Relaxed surfaces of K2NbBiO6 (Fm-3m)

Miller indices refer to the conventional cell with roughly a = 8.2 Å. A slab's termination, or an adsorbate's site, needn't be the most stable one. Unless it was free, the lattice is the bulk crystal's, which may come from another functional.

A (311) slab (10 Bi, 20 K, 10 Nb and 60 O atoms), relaxed in r2SCAN:
100
Lattice="5.7628 0 0 0 19.113 0 0 0 27.8463" pbc="T T F"
Bi 0 1.965 7.742
O 0.747 12.822 7.827
O 5.016 12.822 7.827
O 1.545 3.148 8.341
O 4.217 3.148 8.341
K 2.881 7.985 8.262
K 0 17.406 8.321
O 0 7.954 8.408
O 2.881 17.565 8.423
Nb 2.881 4.326 9.232
Nb 0 13.98 9.224
K 0 10.468 9.254
O 0 0.812 9.471
O 1.533 5.625 9.494
O 4.229 5.625 9.494
O 1.427 15.165 9.453
O 4.336 15.165 9.453
K 2.881 0.859 9.614
O 2.881 10.343 9.663
Bi 0 7.01 10.142
Bi 2.881 16.595 10.151
K 2.881 12.936 10.802
O 0 13.015 10.782
K 0 3.52 10.894
O 2.881 3.541 10.881
O 1.357 17.851 10.894
O 4.406 17.851 10.894
O 1.497 8.266 10.954
O 4.266 8.266 10.954
Nb 2.881 9.582 11.29
Nb 0 0.035 11.425
O 1.401 1.338 11.91
O 4.361 1.338 11.91
O 0 6.006 12.045
O 1.482 10.896 12.045
O 4.281 10.896 12.045
O 2.881 15.573 12.045
K 2.881 6.163 12.108
K 0 15.701 12.139
Bi 2.881 2.559 12.781
Bi 0 12.085 12.754
K 0 8.68 13.236
O 0 18.382 13.231
O 1.396 3.943 13.339
O 4.366 3.943 13.339
O 2.881 8.83 13.336
O 1.465 13.503 13.346
O 4.298 13.503 13.346
K 2.881 18.259 13.316
Nb 0 5.213 13.923
Nb 2.881 14.769 13.923
O 2.881 1.595 14.51
O 1.396 6.482 14.507
O 4.366 6.482 14.507
K 2.881 11.279 14.53
O 1.465 16.036 14.5
O 4.298 16.036 14.5
K 0 1.745 14.61
O 0 11.156 14.616
Bi 2.881 7.866 15.066
Bi 0 17.454 15.092
K 2.881 4.262 15.738
K 0 13.837 15.707
O 0 4.419 15.801
O 2.881 13.965 15.802
O 1.482 18.642 15.801
O 4.281 18.642 15.801
O 1.401 9.087 15.937
O 4.361 9.087 15.937
Nb 0 10.39 16.421
Nb 2.881 0.843 16.556
O 1.497 2.159 16.892
O 4.266 2.159 16.892
K 0 6.906 16.952
O 2.881 6.885 16.965
O 1.357 11.687 16.953
O 4.406 11.687 16.953
K 2.881 16.602 17.044
O 0 16.523 17.064
Bi 0 3.415 17.704
Bi 2.881 12.943 17.695
O 2.881 0.083 18.183
K 2.881 9.567 18.232
O 1.533 4.801 18.353
O 4.229 4.801 18.353
O 0 9.613 18.375
O 1.427 14.374 18.393
O 4.336 14.374 18.393
Nb 2.881 6.099 18.614
Nb 0 15.558 18.622
K 0 19.07 18.592
O 0 2.472 19.439
O 2.881 11.974 19.423
O 1.545 7.277 19.506
O 4.217 7.277 19.506
K 0 12.132 19.525
K 2.881 2.44 19.584
O 0.747 16.716 20.019
O 5.016 16.716 20.019
Bi 0 8.461 20.104

A (311) slab (5 Bi, 10 K, 5 Nb and 30 O atoms), relaxed in r2SCAN with the first 20 atoms held:
50
Lattice="5.7628 0 0 -2.8814 9.5565 0 0 0 27.2821" pbc="T T F"
Nb 0 0 11.466
O 1.402 1.268 12.063
O 4.361 1.268 12.063
O 0 6.058 12.13
K 2.881 6.081 12.08
Bi 2.881 2.606 12.695
O 1.402 3.945 13.326
O 4.361 3.945 13.326
K 0 8.688 13.309
O 2.881 8.711 13.259
Nb 0 5.213 13.923
K 0 1.738 14.537
O -1.402 6.48 14.521
O 1.402 6.48 14.521
O 2.881 1.714 14.588
Bi 2.881 7.819 15.152
O 0 4.367 15.716
K 2.881 4.344 15.766
O -1.402 9.158 15.783
O 1.402 9.158 15.783
Bi 0 1.931 7.727
O 1.54 3.184 8.209
O 4.223 3.184 8.209
K 2.881 7.816 8.428
O 0 7.904 8.414
Nb 2.881 4.286 9.15
O 0 0.912 9.522
O -1.538 5.58 9.531
O 1.538 5.58 9.531
K 2.881 0.777 9.649
Bi 0 6.974 10.171
O 2.881 3.393 10.741
O -1.516 8.313 10.848
O 1.516 8.313 10.848
K 0 3.477 10.917
Nb 2.881 0.854 16.53
O 1.516 2.208 16.913
O 4.247 2.208 16.913
O 2.881 7.017 17.137
K 0 7.06 17.087
Bi 0 3.354 17.716
O 2.881 0.091 18.168
O -1.439 4.84 18.349
O 1.439 4.84 18.349
Nb 2.881 5.971 18.664
K 2.881 9.473 18.656
O 0 2.435 19.466
K 2.881 2.312 19.69
O -2.134 7.104 20.08
O 2.134 7.104 20.08

A (210) slab (6 Bi, 12 K, 6 Nb and 36 O atoms), relaxed in r2SCAN:
60
Lattice="8.1498 0 0 -4.0749 9.1117 0 0 0 26.4941" pbc="T T F"
O 2.949 8.228 7.514
O 6.585 0.514 7.748
K 6.144 3.157 7.678
O -2.221 8.892 8.316
Bi 4.048 0.014 8.611
O -0.1 4.625 8.71
Nb 0.088 0.03 8.818
O 4.191 4.575 8.772
K 2.041 6.153 9.291
O 4.095 1.841 9.47
O 0.058 1.701 9.594
K -2.016 6.284 9.612
Nb 4.076 3.705 10.34
O 3.911 8.079 10.291
O 0.046 8.17 10.434
O 2.117 3.647 10.53
Bi 0.019 3.69 10.46
O 6.06 3.536 10.555
O 4.104 5.431 11.382
K 2.118 0.979 11.471
K 6.059 0.957 11.47
O -0.023 5.534 11.524
O -1.98 7.389 12.185
O 0.057 2.681 12.328
O 4.057 2.7 12.265
Nb 0.007 7.258 12.34
O 1.959 7.32 12.284
Bi 4.069 7.246 12.357
O -0.007 0.061 13.162
K 6.062 4.547 13.225
K 2.089 4.563 13.223
O 0.008 9.05 13.286
Nb -0.006 1.852 14.108
Bi 4.082 1.865 14.091
O -0.055 6.43 14.12
O 6.193 1.791 14.164
O 4.093 6.41 14.182
O 1.982 1.721 14.264
O 0.024 3.577 14.924
K -2.117 8.132 14.976
K 2.092 8.153 14.979
O 4.048 3.68 15.066
O -2.116 5.463 15.918
O 2.091 5.574 15.894
O -0.046 0.941 16.013
Bi -0.017 5.42 15.987
Nb 4.076 5.406 16.108
O 4.241 1.032 16.157
K 2.018 2.827 16.837
O -0.057 7.409 16.853
O 4.056 7.27 16.977
K 6.11 2.958 17.159
Nb -0.086 9.08 17.628
O 0.101 4.485 17.738
O 3.96 4.536 17.676
Bi -4.047 9.097 17.837
O 2.223 0.217 18.129
O 1.574 8.598 18.693
K 2.007 5.951 18.771
O 5.198 0.879 18.939

A (211) slab (7 Bi, 14 K, 7 Nb and 42 O atoms), relaxed in r2SCAN:
70
Lattice="5.7628 0 0 0 14.1159 0 0 0 27.1598" pbc="T T F"
O 0.748 13.235 7.23
O 5.015 13.235 7.23
K 0 10.743 8.277
K 0 3.509 8.533
O 2.881 3.693 8.64
Bi 0 7.138 8.604
O 2.881 10.603 8.719
Nb 0 0.012 8.813
O 1.43 1.118 9.263
O 4.333 1.118 9.263
O 1.474 8.262 9.432
O 4.288 8.262 9.432
O 0 5.742 10.105
Nb 2.881 9.516 10.12
O 0 12.858 10.148
Bi 2.881 2.452 10.187
K 2.881 12.895 10.241
K 2.881 5.908 10.302
O 1.357 3.496 11.14
O 4.406 3.496 11.14
O 1.467 10.568 11.086
O 4.296 10.568 11.086
O 2.881 1.107 11.895
Nb 0 4.72 11.893
K 0 8.242 11.925
K 0 1.226 11.984
O 2.881 8.267 11.962
Bi 0 11.689 11.973
O 1.381 5.859 12.621
O 4.382 5.859 12.621
O 1.468 12.975 12.76
O 4.295 12.975 12.76
O 0 3.603 13.526
Nb 2.881 0 13.58
K 2.881 3.575 13.568
Bi 2.881 7.058 13.58
O 0 10.513 13.633
K 2.881 10.541 13.592
O 1.468 1.141 14.4
O 4.295 1.141 14.4
O 1.381 8.257 14.539
O 4.382 8.257 14.539
Bi 0 2.427 15.186
O 2.881 5.849 15.197
K 0 5.874 15.235
K 0 12.889 15.175
Nb 0 9.396 15.267
O 2.881 13.009 15.264
O 1.357 10.62 16.019
O 4.406 10.62 16.019
O 1.467 3.548 16.073
O 4.296 3.548 16.073
K 2.881 1.221 16.918
K 2.881 8.208 16.858
O 0 1.258 17.012
Nb 2.881 4.599 17.04
Bi 2.881 11.663 16.972
O 0 8.374 17.055
O 1.474 5.854 17.728
O 4.288 5.854 17.728
O 1.43 12.997 17.897
O 4.333 12.997 17.897
Nb 0 14.104 18.347
O 2.881 3.513 18.44
O 2.881 10.423 18.52
Bi 0 6.978 18.555
K 0 10.607 18.626
K 0 3.373 18.883
O 0.748 0.881 19.93
O 5.015 0.881 19.93

A (110) slab (4 Bi, 8 K, 4 Nb and 24 O atoms), relaxed in r2SCAN with the first 16 atoms held:
40
Lattice="5.7628 0 0 0 8.1498 0 0 0 27.0855" pbc="T T F"
Nb 0 0 12.141
O 0 1.982 12.141
K 2.881 2.037 12.141
Bi 0 4.075 12.141
K 2.881 6.112 12.141
O 0 6.168 12.141
O 1.402 0 13.543
O 4.361 0 13.543
O 1.48 4.075 13.621
O 4.283 4.075 13.621
Bi 2.881 0 15.023
K 0 2.037 15.023
O 2.881 2.093 15.023
Nb 2.881 4.075 15.023
K 0 6.112 15.023
O 2.881 6.057 15.023
O 4.081 0 7.728
O 1.507 4.075 7.683
K 5.714 1.959 8.366
K 5.714 6.191 8.366
Nb 2.502 4.075 9.137
O 2.66 2.093 9.216
O 2.66 6.057 9.216
Bi 2.943 0 9.325
O 4.576 4.075 9.301
O 1.332 0 10.624
O 1.388 4.075 10.676
O 4.174 4.075 10.701
O 4.323 0 10.821
O 1.226 0 16.335
O 1.482 4.075 16.498
O 4.252 4.075 16.492
O 4.149 0 16.586
Nb 0.219 0 17.923
K 2.878 1.964 17.899
K 2.878 6.186 17.899
Bi 5.733 4.075 17.955
O 5.44 1.829 18.183
O 5.44 6.32 18.183
O 1.579 0 19.073

A (100) slab (12 Bi, 24 K, 12 Nb and 72 O atoms), relaxed in r2SCAN with the first 40 atoms held:
120
Lattice="11.5255 0 0 0 11.5255 0 0 0 25.8026" pbc="T T F"
K 2.881 0 11.91
K 8.644 0 11.91
K 0 2.881 11.91
O 2.881 2.881 11.855
K 5.763 2.881 11.91
O 8.644 2.881 11.855
K 2.881 5.763 11.91
K 8.644 5.763 11.91
K 0 8.644 11.91
O 2.881 8.644 11.855
K 5.763 8.644 11.91
O 8.644 8.644 11.855
O 0 0 11.966
O 5.763 0 11.966
O 0 5.763 11.966
O 5.763 5.763 11.966
Nb 0 0 13.948
Nb 5.763 0 13.948
O 1.402 1.402 13.948
O 4.361 1.402 13.948
O 7.164 1.402 13.948
O 10.124 1.402 13.948
Bi 2.881 2.881 13.948
Bi 8.644 2.881 13.948
O 1.402 4.361 13.948
O 4.361 4.361 13.948
O 7.164 4.361 13.948
O 10.124 4.361 13.948
Nb 0 5.763 13.948
Nb 5.763 5.763 13.948
O 1.402 7.164 13.948
O 4.361 7.164 13.948
O 7.164 7.164 13.948
O 10.124 7.164 13.948
Bi 2.881 8.644 13.948
Bi 8.644 8.644 13.948
O 1.402 10.124 13.948
O 4.361 10.124 13.948
O 7.164 10.124 13.948
O 10.124 10.124 13.948
O 0 0 7.801
K 2.881 0 7.753
O 5.763 0 7.801
K 8.644 0 7.753
K 0 2.881 7.753
K 5.763 2.881 7.753
O 0 5.763 7.801
K 2.881 5.763 7.753
O 5.763 5.763 7.801
K 8.644 5.763 7.753
K 0 8.644 7.753
K 5.763 8.644 7.753
O 2.881 2.881 7.897
O 8.644 2.881 7.897
O 2.881 8.644 7.897
O 8.644 8.644 7.897
Nb 2.881 2.881 9.721
Nb 8.644 2.881 9.721
Nb 2.882 8.644 9.721
Nb 8.645 8.644 9.721
Bi 0 0 9.823
Bi 5.763 0 9.823
Bi 0 5.763 9.823
Bi 5.763 5.763 9.823
O 1.482 1.482 9.891
O 4.281 1.482 9.89
O 7.244 1.482 9.891
O 10.044 1.482 9.89
O 1.482 4.281 9.891
O 4.281 4.281 9.89
O 7.245 4.281 9.891
O 10.044 4.281 9.89
O 1.482 7.245 9.89
O 4.281 7.244 9.89
O 7.244 7.245 9.89
O 10.043 7.244 9.89
O 1.482 10.044 9.89
O 4.281 10.044 9.89
O 7.245 10.044 9.89
O 10.044 10.044 9.89
K 0.048 2.881 15.842
K 5.811 2.881 15.842
O 5.741 0.032 15.999
O 11.503 0.032 15.999
O 5.74 5.731 15.999
O 11.503 5.731 15.999
K 2.852 5.788 15.958
K 8.614 5.788 15.958
O 2.805 8.644 16.015
K 5.72 8.644 16.024
O 8.568 8.644 16.015
K 11.483 8.644 16.024
K 2.852 11.501 15.958
K 8.615 11.501 15.958
O 3.022 2.881 16.052
O 8.784 2.881 16.052
Nb 2.823 8.644 17.879
Nb 8.586 8.644 17.879
Nb 2.832 2.881 17.984
Nb 8.595 2.881 17.984
Bi 5.751 5.817 18.147
Bi 11.514 5.817 18.147
O 1.391 7.314 18.136
O 4.113 7.287 18.109
O 7.154 7.314 18.136
O 9.875 7.287 18.109
O 1.39 9.973 18.136
O 4.111 10.003 18.108
O 7.153 9.973 18.136
O 9.874 10.003 18.108
Bi 5.751 11.472 18.146
Bi 11.514 11.472 18.146
O 1.886 1.358 18.154
O 7.648 1.358 18.154
O 4.863 2.882 18.194
O 10.626 2.882 18.194
O 1.886 4.404 18.154
O 7.648 4.404 18.154
O 4.184 2.882 19.459
O 9.946 2.882 19.459
